Relaxed crystal structures

Pd (Fm-3m), no spin, relaxed in PBE:
{"group": "Fm-3m", "cell": {"a": 3.943}, "sites": [["Pd", "4a", 0, 0, 0]]}
